Relaxed point defects in Ta7C6B2 (P-3m1)

Each is one defect in a periodic cell, named by the atoms that it adds and removes. Nearby atoms may have rearranged, and its site needn't be the most stable one. Unless it was free, the lattice is the bulk crystal's, which may come from another functional.

One interstitial H atom (B8C24HTa28), relaxed in r2SCAN with the lattice free:
61
Lattice="3.1364 5.4324 0 0 -10.8649 0 0 21.7298 -18.9361" pbc="T T T"
C 0.001 14.485 -17.663
C 1.569 17.201 -17.663
C 0.001 19.917 -17.663
C 1.569 22.633 -17.666
Ta 0.017 12.665 -16.349
Ta 1.569 15.39 -16.34
Ta 1.569 20.841 -16.349
Ta 3.122 23.53 -16.349
C 1.569 13.584 -15.054
C 0.005 16.293 -15.054
C 3.133 16.293 -15.054
C 1.569 19.012 -15.054
Ta 1.569 11.769 -13.83
Ta 0.007 14.488 -13.802
Ta 3.132 14.488 -13.802
Ta 1.569 17.195 -13.802
C 0.016 7.25 -12.487
C 1.569 9.94 -12.487
C 3.123 18.115 -12.487
C 1.569 15.39 -12.433
H 1.569 11.769 -11.181
Ta 0.008 5.427 -11.128
Ta 1.569 8.147 -11.149
Ta 1.569 13.587 -11.128
Ta 3.131 16.292 -11.128
B 0.002 1.809 -9.46
B 0 3.619 -9.474
B 1.569 6.338 -9.474
B 0 7.241 -9.46
B 0.003 9.052 -9.474
B 1.569 9.959 -9.46
B 1.569 4.525 -9.44
B 1.569 11.769 -9.346
Ta 1.569 2.722 -7.806
Ta 0.008 5.427 -7.806
Ta 3.131 5.427 -7.806
Ta 1.569 8.147 -7.812
C 0.002 -1.813 -6.485
C 1.569 0.904 -6.472
C 0 3.619 -6.485
C 1.569 6.337 -6.485
Ta 0.007 -3.62 -5.162
Ta 1.569 -0.914 -5.162
Ta 1.569 4.525 -5.174
Ta 3.132 7.245 -5.162
C 0.005 -5.436 -3.911
C 1.569 -2.718 -3.915
C 1.569 2.719 -3.911
C 3.134 5.429 -3.911
Ta 1.569 -4.515 -2.61
Ta 0.013 -1.819 -2.61
Ta 3.126 -1.819 -2.61
Ta 1.569 0.904 -2.6
C 0 -9.055 -1.299
C 1.569 -6.339 -1.299
C 0.003 -3.622 -1.299
C 1.569 -0.909 -1.299
Ta 1.569 -2.718 -0.029
Ta 0.014 0.006 -0.018
Ta 3.125 0.006 -0.018
Ta 1.569 2.7 -0.018
